Relaxed point defects in Ag3Mg2BiO6 (R-3c)

Each is one defect in a periodic cell, named by the atoms that it adds and removes. Nearby atoms may have rearranged, and its site needn't be the most stable one. Unless it was free, the lattice is the bulk crystal's, which may come from another functional.

Ag in place of one Bi atom (Ag19Bi5Mg12O36, charge -2), loosely relaxed in r2SCAN:
72
Lattice="-8.202 -4.7354 0 -8.202 4.7354 0 -2.734 -1.5785 -12.549" pbc="T T T"
Mg -10.921 -3.232 -12.499
Mg -5.419 -3.123 -12.535
Bi -8.204 -1.573 -12.543
Mg -5.419 -0.055 -12.491
O -10.05 1.631 -11.57
O -12.749 -3.17 -11.466
O -7.297 -3.178 -11.506
O -15.494 -1.591 -11.485
O -10.059 -1.528 -11.5
O -12.737 -0.005 -11.482
O -7.327 0.06 -11.504
O -9.931 -4.629 -11.443
O -4.748 -1.596 -11.409
Ag -10.075 1.667 -9.498
Ag -10.003 -4.711 -9.426
Ag -12.751 -3.174 -9.401
Ag -7.304 -3.162 -9.43
Ag -15.492 -1.576 -9.423
Ag -10.031 -1.554 -9.424
Ag -4.621 -1.587 -9.41
Ag -12.748 -0.003 -9.42
Ag -7.31 0.008 -9.433
O -10.051 1.577 -7.374
O -10.013 -4.754 -7.331
O -12.777 -3.16 -7.316
O -7.319 -3.16 -7.327
O -15.48 -1.553 -7.336
O -10.01 -1.562 -7.328
O -4.543 -1.558 -7.326
O -12.747 -0.022 -7.333
O -7.283 -0.021 -7.339
Mg -8.205 -4.734 -6.266
Bi -10.926 -3.161 -6.257
Bi -5.468 -3.156 -6.273
Mg -13.67 -1.58 -6.275
Mg -8.205 -1.581 -6.267
Mg -10.934 0.002 -6.284
Mg -5.469 -0.001 -6.276
Bi -8.217 1.581 -6.288
Mg -10.934 3.153 -6.284
O -9.088 -3.157 -5.178
O -11.856 -1.557 -5.211
O -6.393 -1.557 -5.218
O -14.595 -0.022 -5.226
O -9.129 -0.019 -5.223
O -3.658 -0.028 -5.215
O -11.819 1.58 -5.224
O -6.363 1.58 -5.237
O -9.126 3.175 -5.219
Ag -6.389 1.594 -3.151
Ag -9.065 -3.245 -3.055
Ag -11.828 -1.587 -3.118
Ag -6.391 -1.577 -3.132
Ag -14.519 0.008 -3.142
Ag -9.107 -0.026 -3.129
Ag -3.647 -0.003 -3.129
Ag -11.835 1.583 -3.122
Ag -9.137 3.131 -3.125
O -6.402 -1.573 -1.068
O -9.078 -0.052 -1.055
O -14.39 0.017 -1.141
O -3.644 0.011 -1.068
O -6.391 1.589 -1.085
O -9.208 3.051 -1.108
O -9.089 -3.212 -0.982
O -11.811 -1.638 -1.045
O -11.841 1.598 -1.044
Mg -13.72 -1.525 -0.06
Mg -8.22 1.653 -0.053
Bi -10.928 -0.006 -0.008
Ag -0.001 0 -0.001
Mg -13.72 1.544 -0.016

Ag in place of one Bi atom (Ag19Bi5Mg12O36, charge -1, atomic moments summing to 0.9 μB), relaxed in r2SCAN:
72
Lattice="-8.202 -4.7354 0 -8.202 4.7354 0 -2.734 -1.5785 -12.549" pbc="T T T"
Mg -10.928 -3.222 -12.527
Mg -5.423 -3.125 -12.537
Bi -8.211 -1.576 -12.545
Mg -5.423 -0.04 -12.519
O -9.996 -4.72 -11.49
O -12.747 -3.172 -11.481
O -7.295 -3.178 -11.494
O -15.499 -1.584 -11.491
O -10.055 -1.556 -11.489
O -4.64 -1.584 -11.455
O -12.739 0.005 -11.491
O -7.304 0.036 -11.496
O -10.047 1.629 -11.538
Ag -10.054 1.643 -9.467
Ag -10.027 -4.746 -9.445
Ag -12.752 -3.168 -9.409
Ag -7.302 -3.162 -9.419
Ag -15.495 -1.577 -9.419
Ag -10.03 -1.568 -9.416
Ag -4.571 -1.585 -9.428
Ag -12.749 0.002 -9.42
Ag -7.305 0.008 -9.425
O -10.044 1.577 -7.356
O -10.013 -4.748 -7.342
O -12.776 -3.161 -7.324
O -7.317 -3.162 -7.327
O -15.483 -1.555 -7.332
O -10.013 -1.565 -7.328
O -4.55 -1.564 -7.337
O -12.749 -0.02 -7.334
O -7.284 -0.016 -7.339
Mg -8.204 -4.736 -6.265
Bi -10.931 -3.161 -6.265
Mg -13.67 -1.579 -6.273
Mg -8.203 -1.579 -6.27
Mg -2.734 -1.579 -6.285
Mg -10.936 -0.001 -6.281
Mg -5.47 0 -6.278
Bi -13.671 1.577 -6.277
Bi -8.207 1.581 -6.286
O -9.095 -3.156 -5.194
O -11.856 -1.565 -5.212
O -6.389 -1.56 -5.218
O -14.589 -0.015 -5.213
O -9.126 -0.014 -5.223
O -3.657 -0.024 -5.219
O -11.823 1.582 -5.224
O -6.363 1.581 -5.227
O -9.126 3.168 -5.209
Ag -9.084 -3.222 -3.084
Ag -11.834 -1.588 -3.127
Ag -6.389 -1.58 -3.131
Ag -14.569 0.005 -3.123
Ag -9.11 -0.011 -3.134
Ag -3.644 -0.001 -3.131
Ag -11.837 1.583 -3.132
Ag -6.387 1.588 -3.142
Ag -9.112 3.167 -3.106
O -11.835 -1.617 -1.056
O -6.399 -1.585 -1.061
O -14.498 0.004 -1.096
O -9.084 -0.023 -1.061
O -3.639 0.005 -1.059
O -11.844 1.599 -1.057
O -6.391 1.594 -1.07
O -9.143 3.139 -1.061
O -9.091 -3.207 -1.012
Mg -13.714 -1.539 -0.032
Bi -10.931 -0.005 -0.009
Ag 0 -0.001 -0.002
Mg -13.715 1.546 -0.014
Mg -8.209 1.642 -0.025

Mg in place of one O atom (Ag18Bi6Mg13O35, charge +2), loosely relaxed in r2SCAN:
72
Lattice="-8.202 -4.7354 0 -8.202 4.7354 0 -2.734 -1.5785 -12.549" pbc="T T T"
Mg -10.954 -3.142 -12.535
Bi -8.227 -1.56 -12.522
Mg -10.96 0.018 -12.504
O -10.013 -4.71 -11.528
O -12.775 -3.156 -11.506
O -7.298 -3.178 -11.529
O -15.544 -1.562 -11.524
O -10.078 -1.566 -11.493
O -4.595 -1.568 -11.533
O -12.776 0.028 -11.497
O -7.302 0.029 -11.465
O -10.029 1.582 -11.493
Ag -9.974 -4.804 -9.46
Ag -7.251 -3.096 -9.477
Ag -4.633 -1.561 -9.468
Ag -12.769 -3.194 -9.44
Ag -15.487 -1.631 -9.436
Ag -10.02 -1.584 -9.428
Ag -12.769 -0.002 -9.412
Ag -7.348 0.066 -9.356
Ag -10.007 1.553 -9.402
O -7.244 -3.031 -7.403
O -4.663 -1.543 -7.38
O -9.945 -4.85 -7.34
O -12.752 -3.262 -7.346
O -15.45 -1.619 -7.346
O -9.962 -1.616 -7.346
O -12.739 -0.044 -7.313
O -10.029 1.541 -7.313
O -7.373 0.086 -7.243
Mg -16.23 0.072 -6.726
Mg -11.073 3.07 -6.641
Bi -10.919 -3.176 -6.359
Mg -13.659 -1.638 -6.291
Mg -8.169 -1.556 -6.288
Mg -10.901 -0.034 -6.282
Mg -5.561 -0.025 -6.341
Bi -13.652 1.552 -6.255
Bi -8.229 1.619 -6.041
O -14.666 -0.056 -5.276
O -11.779 1.604 -5.257
O -9.062 -3.391 -5.215
O -11.823 -1.638 -5.236
O -6.364 -1.597 -5.193
O -9.16 -0.185 -5.153
O -3.296 -0.18 -5.16
O -6.187 1.51 -5.17
Mg -1.518 -0.277 -4.296
Ag -11.836 -1.608 -3.153
Ag -14.68 -0.045 -3.189
Ag -11.786 1.609 -3.175
Ag -8.931 -2.894 -3.089
Ag -6.349 -1.582 -3.128
Ag -9.198 -0.142 -3.114
Ag -3.843 -0.07 -3.092
Ag -6.171 1.533 -3.123
Ag -8.713 2.527 -3.053
O -9.137 -3.11 -1.057
O -11.878 -1.583 -1.085
O -6.41 -1.564 -1.075
O -14.596 0 -1.12
O -9.109 0.023 -1.071
O -3.663 0.028 -1.053
O -11.861 1.607 -1.11
O -6.408 1.605 -1.073
O -9.15 3.157 -1.084
Mg -5.485 -3.146 -0.051
Bi -8.215 -4.726 -0.016
Mg -10.96 -3.137 -0.003
Mg -13.688 -1.567 -0.009
Mg -2.753 -1.569 -0.026
Bi -10.963 0.015 -0.011

Mg in place of one O atom (Ag18Bi6Mg13O35, charge +1, atomic moments summing to 0.9 μB), loosely relaxed in r2SCAN:
72
Lattice="-8.202 -4.7354 0 -8.202 4.7354 0 -2.734 -1.5785 -12.549" pbc="T T T"
Mg -10.951 -3.145 -12.526
Bi -8.224 -1.56 -12.515
Mg -10.958 0.017 -12.511
O -10.014 -4.716 -11.512
O -12.775 -3.16 -11.514
O -7.293 -3.18 -11.528
O -15.538 -1.563 -11.516
O -10.077 -1.567 -11.494
O -4.597 -1.571 -11.54
O -12.774 0.028 -11.509
O -7.297 0.027 -11.458
O -10.029 1.579 -11.489
Ag -7.251 -3.1 -9.471
Ag -4.635 -1.556 -9.472
Ag -9.95 -4.85 -9.437
Ag -12.827 -3.185 -9.45
Ag -15.486 -1.627 -9.42
Ag -9.994 -1.543 -9.43
Ag -12.77 0.003 -9.425
Ag -10.002 1.546 -9.392
Ag -7.342 0.068 -9.336
O -12.87 -3.232 -7.391
O -7.242 -3.031 -7.402
O -9.919 -1.516 -7.378
O -4.666 -1.543 -7.39
O -9.891 -4.946 -7.335
O -15.451 -1.61 -7.331
O -12.744 -0.026 -7.34
O -10.028 1.535 -7.306
O -7.36 0.085 -7.227
Mg -16.23 0.082 -6.691
Mg -11.078 3.065 -6.639
Bi -10.949 -3.139 -6.419
Mg -13.659 -1.631 -6.288
Mg -8.174 -1.557 -6.283
Mg -10.9 -0.035 -6.279
Mg -5.541 -0.015 -6.325
Bi -13.647 1.554 -6.258
Bi -8.224 1.617 -6.039
O -14.64 -0.053 -5.272
O -11.777 1.595 -5.26
O -8.996 -3.412 -5.188
O -11.869 -1.551 -5.227
O -6.358 -1.597 -5.192
O -6.19 1.514 -5.153
O -9.152 -0.185 -5.139
O -3.355 -0.246 -5.147
Mg -1.566 -0.273 -4.377
Ag -11.858 -1.571 -3.166
Ag -14.65 -0.053 -3.186
Ag -11.784 1.596 -3.18
Ag -8.904 -2.946 -3.095
Ag -6.356 -1.585 -3.127
Ag -9.182 -0.16 -3.108
Ag -3.849 -0.109 -3.096
Ag -6.176 1.538 -3.114
Ag -8.738 2.539 -3.088
O -9.127 -3.108 -1.053
O -11.881 -1.584 -1.086
O -6.407 -1.566 -1.066
O -14.587 0 -1.107
O -9.105 0.018 -1.062
O -3.667 0.029 -1.052
O -11.863 1.604 -1.107
O -6.404 1.605 -1.06
O -9.14 3.155 -1.089
Bi -8.211 -4.727 -0.013
Mg -10.958 -3.138 -0.013
Mg -5.485 -3.148 -0.04
Mg -13.685 -1.568 0
Mg -2.75 -1.569 -0.034
Bi -10.963 0.011 -0.012

Mg in place of one Ag atom (Ag17Bi6Mg13O36, charge +1), loosely relaxed in r2SCAN:
72
Lattice="-8.202 -4.7354 0 -8.202 4.7354 0 -2.734 -1.5785 -12.549" pbc="T T T"
Mg -8.202 -4.731 -12.546
Mg -10.934 -3.154 -12.543
O -10.014 -4.726 -11.493
O -12.748 -3.172 -11.495
O -7.273 -3.17 -11.496
O -15.513 -1.572 -11.491
O -10.049 -1.569 -11.498
O -4.572 -1.596 -11.523
O -12.737 0.035 -11.532
O -7.277 0.016 -11.498
O -10.035 1.56 -11.513
Ag -10.02 -4.75 -9.399
Ag -12.76 -3.163 -9.41
Ag -7.291 -3.164 -9.41
Ag -15.504 -1.574 -9.397
Ag -10.027 -1.576 -9.413
Ag -4.553 -1.583 -9.428
Ag -12.752 0.006 -9.438
Ag -7.29 -0.002 -9.411
Ag -10.03 1.578 -9.41
O -10.007 -4.771 -7.303
O -12.783 -3.167 -7.325
O -7.318 -3.174 -7.323
O -15.503 -1.56 -7.3
O -10.013 -1.565 -7.327
O -4.541 -1.566 -7.334
O -12.752 -0.017 -7.343
O -7.286 -0.014 -7.326
O -10.039 1.588 -7.307
Bi -10.938 -3.161 -6.273
Bi -5.47 -3.159 -6.281
Mg -13.668 -1.58 -6.273
Mg -8.199 -1.586 -6.277
Mg -10.94 -0.005 -6.273
Mg -5.468 -0.009 -6.278
Bi -8.202 1.574 -6.255
Mg -10.934 3.152 -6.253
Mg -16.407 -0.007 -6.244
O -9.096 -3.16 -5.197
O -11.856 -1.567 -5.208
O -6.388 -1.569 -5.208
O -14.586 -0.021 -5.197
O -9.125 -0.023 -5.199
O -3.652 -0.023 -5.198
O -11.828 1.577 -5.204
O -6.358 1.579 -5.202
O -9.111 3.145 -5.066
Ag -9.123 -3.141 -3.137
Ag -11.851 -1.575 -3.137
Ag -6.381 -1.586 -3.135
Ag -14.569 0.004 -3.136
Ag -9.11 -0.021 -3.137
Ag -3.672 0.019 -3.138
Ag -11.87 1.564 -3.145
Ag -6.367 1.558 -3.142
Mg -9.14 3.158 -3.139
O -9.114 3.165 -1.21
O -9.124 -3.14 -1.077
O -11.862 -1.59 -1.065
O -6.394 -1.595 -1.062
O -14.562 -0.002 -1.075
O -9.095 0.002 -1.077
O -3.628 0.004 -1.077
O -11.855 1.596 -1.086
O -6.388 1.596 -1.079
Bi -8.203 -4.734 -0.016
Mg -10.938 -3.156 -0.006
Mg -2.733 -1.577 -0.029
Bi -10.937 0.001 -0.003
Bi -5.472 -0.001 0
Mg -8.203 1.582 -0.028
Mg -5.466 3.156 -0.002

Mg in place of one Bi atom (Ag18Bi5Mg13O36, charge -3), loosely relaxed in r2SCAN:
72
Lattice="-8.202 -4.7354 0 -8.202 4.7354 0 -2.734 -1.5785 -12.549" pbc="T T T"
Mg -10.937 -3.271 -12.545
O -10.016 -4.722 -11.49
O -12.76 -3.159 -11.47
O -7.274 -3.18 -11.506
O -15.496 -1.58 -11.47
O -10.053 -1.575 -11.511
O -4.568 -1.573 -11.496
O -12.75 0.003 -11.477
O -7.273 0.025 -11.513
O -10.022 1.57 -11.491
Ag -10.021 -4.731 -9.473
Ag -4.564 -1.594 -9.483
Ag -10.021 1.58 -9.476
Ag -12.752 -3.173 -9.413
Ag -7.303 -3.169 -9.433
Ag -15.508 -1.569 -9.408
Ag -10.026 -1.562 -9.44
Ag -12.747 0.007 -9.417
Ag -7.286 0 -9.444
O -4.554 -1.572 -7.357
O -10.009 -4.749 -7.346
O -12.782 -3.156 -7.321
O -7.319 -3.166 -7.323
O -10.013 -1.559 -7.332
O -15.48 -1.55 -7.311
O -12.75 -0.027 -7.321
O -7.287 -0.013 -7.338
O -10.046 1.573 -7.35
Bi -10.928 -3.162 -6.274
Bi -5.469 -3.157 -6.272
Mg -13.67 -1.576 -6.256
Mg -8.204 -1.579 -6.273
Mg -10.936 -0.001 -6.277
Mg -5.469 -0.004 -6.294
Bi -8.214 1.583 -6.273
Mg -10.937 3.155 -6.304
Mg -8.204 -4.734 -6.247
O -9.094 -3.152 -5.201
O -11.853 -1.566 -5.212
O -6.39 -1.552 -5.23
O -14.586 -0.008 -5.195
O -9.127 -0.021 -5.218
O -3.66 -0.03 -5.24
O -11.82 1.587 -5.228
O -6.358 1.576 -5.231
O -9.132 3.171 -5.205
Ag -9.118 -3.159 -3.075
Ag -11.852 -1.58 -3.107
Ag -6.391 -1.586 -3.134
Ag -14.575 0.013 -3.069
Ag -9.113 -0.017 -3.111
Ag -3.631 -0.011 -3.144
Ag -11.836 1.589 -3.118
Ag -6.387 1.593 -3.138
Ag -9.118 3.15 -3.078
O -9.115 -3.15 -1.06
O -6.389 -1.582 -1.075
O -14.571 -0.007 -1.054
O -3.641 0 -1.083
O -6.379 1.579 -1.081
O -9.122 3.143 -1.061
O -11.865 -1.604 -1.038
O -9.083 -0.005 -1.041
O -11.865 1.602 -1.044
Mg -10.837 -3.213 -0.003
Mg -2.633 -1.519 -0.002
Bi -10.936 0.002 -0.008
Bi -5.465 -0.002 -0.001
Mg 0 0 -0.001
Mg -13.771 1.518 -0.001
Mg -8.201 1.692 -0.007
Mg -5.567 3.211 0

Mg in place of one Bi atom (Ag18Bi5Mg13O36, charge -2, atomic moments summing to 0.9 μB), loosely relaxed in r2SCAN:
72
Lattice="-8.202 -4.7354 0 -8.202 4.7354 0 -2.734 -1.5785 -12.549" pbc="T T T"
Mg -16.496 -0.055 -12.547
Mg -8.293 1.626 -12.545
O -10.02 -4.729 -11.494
O -12.759 -3.16 -11.472
O -7.275 -3.178 -11.498
O -15.497 -1.577 -11.471
O -10.051 -1.577 -11.507
O -4.562 -1.571 -11.503
O -12.751 0.007 -11.479
O -7.272 0.02 -11.508
O -10.025 1.58 -11.492
Ag -10.034 -4.738 -9.481
Ag -4.557 -1.588 -9.493
Ag -10.021 1.579 -9.476
Ag -12.757 -3.167 -9.414
Ag -7.294 -3.167 -9.429
Ag -15.509 -1.57 -9.408
Ag -10.029 -1.572 -9.438
Ag -12.746 0.006 -9.417
Ag -7.289 0.006 -9.441
O -10.01 -4.748 -7.356
O -4.554 -1.573 -7.368
O -10.043 1.575 -7.352
O -12.78 -3.155 -7.325
O -7.318 -3.167 -7.326
O -10.014 -1.562 -7.334
O -15.482 -1.549 -7.313
O -12.752 -0.023 -7.323
O -7.286 -0.012 -7.342
Bi -10.931 -3.163 -6.272
Bi -5.468 -3.156 -6.272
Mg -13.671 -1.577 -6.256
Mg -8.204 -1.579 -6.272
Mg -10.935 -0.001 -6.277
Mg -5.469 -0.004 -6.294
Bi -8.21 1.583 -6.273
Mg -10.935 3.156 -6.303
Mg -8.204 -4.736 -6.247
O -9.096 -3.155 -5.198
O -11.853 -1.567 -5.207
O -6.388 -1.555 -5.227
O -14.585 -0.007 -5.183
O -9.126 -0.019 -5.215
O -3.658 -0.031 -5.237
O -11.821 1.587 -5.224
O -6.36 1.575 -5.226
O -9.13 3.169 -5.195
Ag -9.119 -3.158 -3.075
Ag -11.849 -1.585 -3.109
Ag -6.393 -1.585 -3.134
Ag -14.582 0.01 -3.059
Ag -9.111 -0.007 -3.113
Ag -3.631 -0.009 -3.144
Ag -11.845 1.588 -3.122
Ag -6.383 1.586 -3.138
Ag -9.104 3.158 -3.07
O -9.114 -3.16 -1.06
O -6.388 -1.587 -1.073
O -3.64 -0.003 -1.082
O -11.864 1.6 -1.054
O -6.38 1.581 -1.081
O -9.118 3.15 -1.058
O -11.867 -1.6 -1.043
O -14.576 -0.008 -1.049
O -9.085 -0.003 -1.045
Mg -10.846 -3.206 -0.007
Mg -8.205 -1.686 0.001
Mg -2.642 -1.525 -0.006
Bi -10.936 0.002 -0.005
Bi -5.466 -0.002 -0.006
Mg 0 0 -0.001
Mg -8.199 1.686 -0.004

Bi in place of one O atom (Ag18Bi7Mg12O35, charge +1), loosely relaxed in r2SCAN:
72
Lattice="-8.202 -4.7354 0 -8.202 4.7354 0 -2.734 -1.5785 -12.549" pbc="T T T"
Bi -10.942 -6.248 -12.509
Mg -13.685 -4.679 -12.537
Mg -10.942 -3.093 -12.542
Mg -5.487 -3.096 -12.492
Mg -10.961 0.063 -12.375
O -15.543 -1.528 -11.597
O -9.997 -4.65 -11.508
O -12.764 -3.106 -11.53
O -7.305 -3.126 -11.512
O -10.063 -1.528 -11.504
O -4.585 -1.498 -11.45
O -12.787 0.036 -11.454
O -7.304 0.076 -11.517
O -9.969 1.62 -11.517
Ag -15.447 -1.661 -9.55
Ag -12.756 -3.189 -9.455
Ag -10.012 1.551 -9.462
Ag -10.006 -4.752 -9.435
Ag -7.264 -3.025 -9.443
Ag -10.034 -1.58 -9.426
Ag -4.652 -1.576 -9.369
Ag -12.782 -0.045 -9.352
Ag -7.347 0.063 -9.416
O -15.396 -1.695 -7.511
O -12.749 -3.32 -7.373
O -7.249 -3.02 -7.384
O -9.995 -1.642 -7.353
O -10.082 1.502 -7.437
O -9.941 -4.855 -7.318
O -4.697 -1.613 -7.29
O -12.764 -0.117 -7.292
O -7.375 0.035 -7.333
Mg -16.181 0.009 -7.031
Mg -11.081 3.04 -6.664
Mg -13.691 -1.691 -6.397
Mg -5.588 -0.068 -6.354
Bi -10.958 -3.162 -6.325
Mg -8.165 -1.573 -6.309
Mg -10.947 -0.01 -6.313
Bi -8.252 1.557 -6.19
Bi -13.657 1.53 -5.983
O -9.145 -3.221 -5.163
O -11.908 -1.606 -5.24
O -15.354 -0.406 -5.16
O -9.205 -0.21 -5.219
O -3.305 -0.143 -5.169
O -6.188 1.514 -5.241
O -11.458 1.713 -5.195
O -6.487 -1.41 -5.134
Bi -9.187 4.118 -4.378
Ag -11.888 -1.556 -3.178
Ag -9.259 -0.27 -3.193
Ag -14.677 -0.111 -3.163
Ag -6.062 1.496 -3.21
Ag -11.651 1.667 -3.162
Ag -9.095 -2.933 -3.052
Ag -6.428 -1.482 -3.119
Ag -3.703 -0.046 -3.101
Ag -8.537 2.142 -2.612
O -11.859 -1.549 -1.115
O -6.41 -1.538 -1.065
O -14.592 0.059 -1.103
O -9.097 0.071 -1.112
O -6.4 1.634 -1.125
O -11.838 1.669 -1.101
O -9.134 -3.073 -1.021
O -3.636 0.059 -1.045
O -9.178 3.226 -0.937
Mg -5.471 -3.098 -0.06
Mg -13.674 -1.527 -0.064
Bi -10.951 0.058 -0.04
Bi -5.484 0.052 -0.005

Bi in place of one O atom (Ag18Bi7Mg12O35, charge +3), loosely relaxed in r2SCAN:
72
Lattice="-8.202 -4.7354 0 -8.202 4.7354 0 -2.734 -1.5785 -12.549" pbc="T T T"
Mg -10.982 -3.057 -12.547
Bi -8.256 -1.497 -12.536
Mg -11.012 0.079 -12.342
O -15.58 -1.495 -11.551
O -10.039 -4.624 -11.533
O -12.802 -3.07 -11.528
O -7.336 -3.106 -11.535
O -10.1 -1.502 -11.488
O -4.634 -1.47 -11.53
O -12.832 0.109 -11.49
O -7.337 0.103 -11.506
O -10.056 1.657 -11.524
Ag -9.989 -4.77 -9.463
Ag -12.764 -3.175 -9.452
Ag -7.275 -3.091 -9.477
Ag -15.476 -1.612 -9.473
Ag -4.65 -1.539 -9.466
Ag -10.022 -1.601 -9.412
Ag -12.799 0.009 -9.399
Ag -7.365 0.079 -9.4
Ag -10.025 1.562 -9.433
O -9.939 -4.901 -7.352
O -12.72 -3.328 -7.359
O -7.237 -3.091 -7.398
O -15.413 -1.653 -7.398
O -4.649 -1.598 -7.38
O -10.046 1.47 -7.356
O -9.948 -1.693 -7.331
O -12.733 -0.093 -7.307
O -7.374 0.026 -7.294
Mg -16.23 0.007 -6.729
Mg -11.051 3.008 -6.652
Bi -10.902 -3.254 -6.354
Mg -5.578 -0.08 -6.406
Mg -13.642 -1.691 -6.324
Mg -8.152 -1.592 -6.32
Mg -10.894 -0.094 -6.301
Bi -13.645 1.504 -6.254
Bi -8.215 1.574 -6.137
O -14.656 -0.115 -5.263
O -11.771 1.542 -5.251
O -9.039 -3.462 -5.201
O -11.807 -1.705 -5.24
O -6.361 -1.638 -5.202
O -9.154 -0.231 -5.165
O -6.157 1.453 -5.223
O -3.254 -0.276 -5.143
Bi -1.31 -0.609 -3.884
Ag -11.835 -1.56 -3.174
Ag -14.621 -0.028 -3.187
Ag -5.908 1.516 -3.207
Ag -11.844 1.564 -3.18
Ag -8.968 -2.842 -3.105
Ag -6.376 -1.561 -3.142
Ag -9.301 -0.186 -3.145
Ag -3.838 -0.186 -3.09
Ag -8.292 2.122 -2.544
O -9.164 -3.008 -1.076
O -11.903 -1.502 -1.118
O -6.445 -1.489 -1.091
O -14.638 0.071 -1.131
O -9.134 0.128 -1.092
O -3.696 0.091 -1.077
O -11.893 1.682 -1.124
O -6.399 1.669 -1.132
O -9.253 3.343 -1.112
Mg -5.516 -3.072 -0.06
Bi -8.252 -4.623 -0.003
Mg -10.995 -3.053 -0.022
Mg -13.717 -1.492 -0.039
Mg -2.798 -1.486 -0.006
Bi -11.001 0.091 -0.026

Bi in place of one O atom (Ag18Bi7Mg12O35, charge -1), loosely relaxed in r2SCAN:
72
Lattice="-8.202 -4.7354 0 -8.202 4.7354 0 -2.734 -1.5785 -12.549" pbc="T T T"
Bi -10.928 -6.247 -12.492
Mg -5.465 -3.082 -12.486
Mg -10.933 0.079 -12.309
O -12.737 -3.122 -11.551
O -15.517 -1.518 -11.555
O -9.988 -4.617 -11.516
O -7.287 -3.113 -11.524
O -10.039 -1.541 -11.514
O -7.266 0.084 -11.527
O -9.927 1.625 -11.464
O -4.599 -1.454 -11.449
O -12.774 0.042 -11.423
Ag -10.041 -4.702 -9.451
Ag -12.745 -3.172 -9.478
Ag -7.269 -3.062 -9.451
Ag -15.474 -1.604 -9.499
Ag -10.047 -1.592 -9.439
Ag -4.654 -1.564 -9.38
Ag -7.316 0.067 -9.434
Ag -9.992 1.577 -9.417
Ag -12.785 -0.028 -9.335
O -15.479 -1.619 -7.464
O -10.034 -4.802 -7.375
O -12.764 -3.248 -7.418
O -7.279 -3.053 -7.401
O -10.038 -1.628 -7.384
O -7.344 0.016 -7.355
O -10.084 1.541 -7.395
O -4.689 -1.633 -7.315
O -12.77 -0.105 -7.29
Mg -8.108 -4.678 -6.846
Mg -2.882 -1.639 -6.589
Mg -13.722 -1.664 -6.402
Bi -10.982 -3.156 -6.303
Mg -8.198 -1.592 -6.342
Mg -5.515 -0.054 -6.33
Mg -10.962 -0.001 -6.322
Bi -8.23 1.526 -6.171
Bi -13.686 1.528 -6.025
O -9.132 -3.19 -5.253
O -9.217 -0.216 -5.282
O -3.632 -0.066 -5.264
O -6.198 1.521 -5.297
O -11.933 -1.568 -5.234
O -6.514 -1.407 -5.176
O -11.504 1.715 -5.186
O -15.262 -0.389 -5.113
Bi -9.107 3.728 -4.331
Ag -9.113 -3.142 -3.155
Ag -11.903 -1.518 -3.173
Ag -9.255 -0.429 -3.221
Ag -3.653 -0.033 -3.172
Ag -6.018 1.542 -3.234
Ag -6.43 -1.476 -3.149
Ag -14.575 -0.017 -3.133
Ag -11.681 1.656 -3.149
Ag -8.532 1.946 -2.522
O -9.115 -3.086 -1.082
O -11.854 -1.528 -1.103
O -6.388 -1.54 -1.086
O -14.555 0.072 -1.052
O -9.086 0.061 -1.097
O -3.602 0.05 -1.089
O -11.829 1.673 -1.076
O -6.385 1.653 -1.106
O -9.141 3.198 -0.849
Mg -10.932 -3.096 -0.031
Mg -5.459 -3.092 -0.043
Mg -13.659 -1.512 -0.033
Mg -8.191 -1.52 -0.037
Bi -10.931 0.067 -0.015
Bi -5.458 0.067 -0.034

Bi in place of one O atom (Ag18Bi7Mg12O35, charge +2, atomic moments summing to 0.9 μB), loosely relaxed in r2SCAN:
72
Lattice="-8.202 -4.7354 0 -8.202 4.7354 0 -2.734 -1.5785 -12.549" pbc="T T T"
Bi -10.99 -6.214 -12.544
Mg -10.985 -3.066 -12.538
Mg -5.53 -3.069 -12.547
Bi -8.261 -1.498 -12.527
Mg -11.008 0.08 -12.372
O -10.042 -4.632 -11.522
O -12.807 -3.078 -11.534
O -7.339 -3.113 -11.531
O -15.581 -1.498 -11.547
O -10.108 -1.505 -11.492
O -4.64 -1.471 -11.521
O -12.831 0.097 -11.494
O -7.34 0.102 -11.499
O -10.051 1.65 -11.513
Ag -9.961 -4.819 -9.452
Ag -12.818 -3.164 -9.466
Ag -7.275 -3.084 -9.472
Ag -15.479 -1.61 -9.465
Ag -4.651 -1.53 -9.457
Ag -10.007 -1.561 -9.42
Ag -12.801 0.013 -9.41
Ag -7.357 0.083 -9.39
Ag -10.019 1.549 -9.427
O -9.888 -4.98 -7.362
O -12.828 -3.292 -7.406
O -7.231 -3.077 -7.396
O -15.405 -1.649 -7.392
O -9.916 -1.606 -7.361
O -4.645 -1.589 -7.374
O -10.037 1.459 -7.356
O -12.737 -0.069 -7.331
O -7.366 0.032 -7.288
Mg -16.218 0.015 -6.733
Mg -11.042 2.999 -6.665
Bi -10.934 -3.213 -6.406
Mg -5.572 -0.062 -6.406
Mg -13.639 -1.676 -6.319
Mg -8.155 -1.58 -6.325
Mg -10.892 -0.09 -6.298
Bi -13.638 1.507 -6.247
Bi -8.209 1.575 -6.137
O -14.641 -0.111 -5.266
O -11.766 1.532 -5.254
O -8.953 -3.487 -5.165
O -11.855 -1.603 -5.231
O -6.354 -1.627 -5.205
O -9.143 -0.226 -5.155
O -6.154 1.459 -5.204
O -3.254 -0.384 -5.099
Bi -1.328 -0.583 -4.025
Ag -11.86 -1.521 -3.182
Ag -14.594 -0.031 -3.185
Ag -11.841 1.549 -3.181
Ag -5.927 1.516 -3.186
Ag -8.931 -2.864 -3.089
Ag -6.38 -1.563 -3.143
Ag -9.283 -0.204 -3.141
Ag -3.847 -0.217 -3.069
Ag -8.331 2.155 -2.604
O -9.164 -3.017 -1.061
O -11.909 -1.509 -1.116
O -6.446 -1.496 -1.084
O -14.637 0.068 -1.121
O -9.139 0.114 -1.089
O -3.702 0.09 -1.058
O -11.897 1.678 -1.119
O -6.418 1.665 -1.115
O -9.235 3.302 -1.062
Mg -5.52 -3.079 -0.054
Mg -10.997 -3.059 -0.023
Mg -13.72 -1.496 -0.034
Bi -11.004 0.084 -0.027
